Relaxed structures from a DFT study of a free-standing (111) film of 5 cation layers cut from cubic P-43m HfO2; with 1 HF taken up on each face per 44 Å² cell

They can include metastable forms, forms that only their symmetry keeps from distorting, and reference structures, such as a clean host or a free molecule. Many lattices were held, and may come from another functional. Learned potentials proposed many of the starting structures, and made any amorphous part.

A film (2 F, 2 H, 20 Hf and 40 O atoms), relaxed in r2SCAN+rVV10:
64
Lattice="7.1603 0 0 3.5802 6.201 0 0 0 29.8" pbc="T T F"
F 3.636 2.44 7
H 3.711 4.257 7.137
O 3.715 4.877 7.882
O 1.727 1.075 8.436
O 5.645 1.124 8.36
O 7.188 4.147 8.382
Hf 3.672 2.016 8.897
Hf 7.262 2.175 8.985
Hf 5.481 5.282 9.126
Hf 9.063 5.295 9.133
O 3.728 0.124 9.655
O 2.214 3.316 9.654
O 5.113 3.258 9.79
O 3.618 6.063 9.997
O 7.315 2.308 10.993
O 5.645 5.268 11.188
O 8.811 5.153 11.303
O 3.534 2.016 11.43
Hf 1.856 3.147 11.928
Hf 5.389 3.158 11.899
Hf 0.05 0.031 12.003
Hf 3.647 0.071 12.008
O 5.618 1.171 12.574
O 3.735 4.276 12.558
O 1.626 1.039 12.801
O 7.074 4.03 12.842
O 3.733 0.15 14.043
O 1.989 3.191 14.028
O 5.182 3.027 14.28
O 10.605 6.133 14.333
Hf 1.763 1.063 14.901
Hf 5.386 1.066 14.925
Hf 7.155 4.136 14.874
Hf 3.565 4.15 14.92
O 7.292 2.192 15.508
O 5.531 5.256 15.493
O 3.402 1.998 15.788
O 8.756 5.059 15.763
O 5.524 1.054 16.967
O 3.651 4.287 17.01
O 1.537 0.9 17.211
O 6.978 4.064 17.278
Hf 3.494 2.049 17.818
Hf 5.329 5.147 17.794
Hf 7.101 2.08 17.93
Hf 8.878 5.137 17.868
O 1.869 3.114 18.399
O 3.658 0.117 18.497
O 5.148 2.918 18.623
O 10.462 6.19 18.821
O 5.48 5.065 19.807
O 7.152 2.371 20.026
O 3.41 1.999 20.16
O 8.552 4.916 20.156
Hf 5.219 3.07 20.689
Hf 6.992 6.165 20.679
Hf 10.594 6.173 20.827
Hf 1.796 3.001 20.903
O 1.576 0.845 21.445
O 5.35 1.022 21.435
O 3.578 4.213 21.371
O 6.446 4.397 21.934
H 6.997 4.084 22.668
F 8.598 3.246 22.8

A film (2 F, 2 H, 20 Hf and 40 O atoms), relaxed in r2SCAN+rVV10:
64
Lattice="7.1603 0 0 3.5802 6.201 0 0 0 29.8" pbc="T T F"
F 3.634 2.435 7.006
H 3.707 4.242 7.141
O 3.712 4.876 7.875
O 1.726 1.061 8.432
O 5.643 1.114 8.359
O 7.18 4.134 8.373
Hf 3.667 1.998 8.901
Hf 7.261 2.167 8.976
Hf 5.477 5.272 9.118
Hf 9.068 5.286 9.128
O 3.729 0.103 9.649
O 2.21 3.307 9.642
O 5.109 3.248 9.78
O 3.613 6.048 10.001
O 7.314 2.3 10.982
O 5.64 5.259 11.18
O 8.812 5.137 11.31
O 3.522 1.996 11.409
Hf 1.851 3.131 11.923
Hf 5.389 3.144 11.873
Hf 0.04 0.007 12.013
Hf 3.644 0.053 12.002
O 5.61 1.17 12.563
O 3.741 4.245 12.552
O 1.623 1.027 12.797
O 7.054 4.01 12.84
O 3.739 0.117 14.034
O 1.97 3.198 14.02
O 5.196 3.02 14.301
O 10.571 6.098 14.315
Hf 1.771 1.055 14.884
Hf 5.37 1.06 14.922
Hf 3.567 4.113 14.917
Hf 7.128 4.108 14.878
O 7.301 2.148 15.498
O 5.508 5.271 15.487
O 3.368 1.97 15.782
O 8.758 5.052 15.766
O 5.445 1.159 16.961
O 3.715 4.141 17.004
O 1.596 0.924 17.248
O 6.889 3.998 17.238
Hf 8.854 5.115 17.799
Hf 5.298 5.161 17.787
Hf 3.488 2.037 17.879
Hf 7.109 2.024 17.928
O 8.976 3.172 18.393
O 3.686 0.031 18.49
O 10.438 6.11 18.62
O 5.184 2.868 18.82
O 5.305 5.321 19.8
O 7.389 1.921 20.02
O 3.128 1.86 20.159
O 8.768 5.066 20.151
Hf 7.01 6.083 20.673
Hf 10.601 6.097 20.682
Hf 5.237 3.001 20.825
Hf 8.831 3.17 20.899
O 5.319 1.034 21.428
O 3.611 4.107 21.368
O 6.855 4.054 21.442
O 1.625 0.292 21.926
H 1.63 0.926 22.659
F 1.704 2.732 22.794
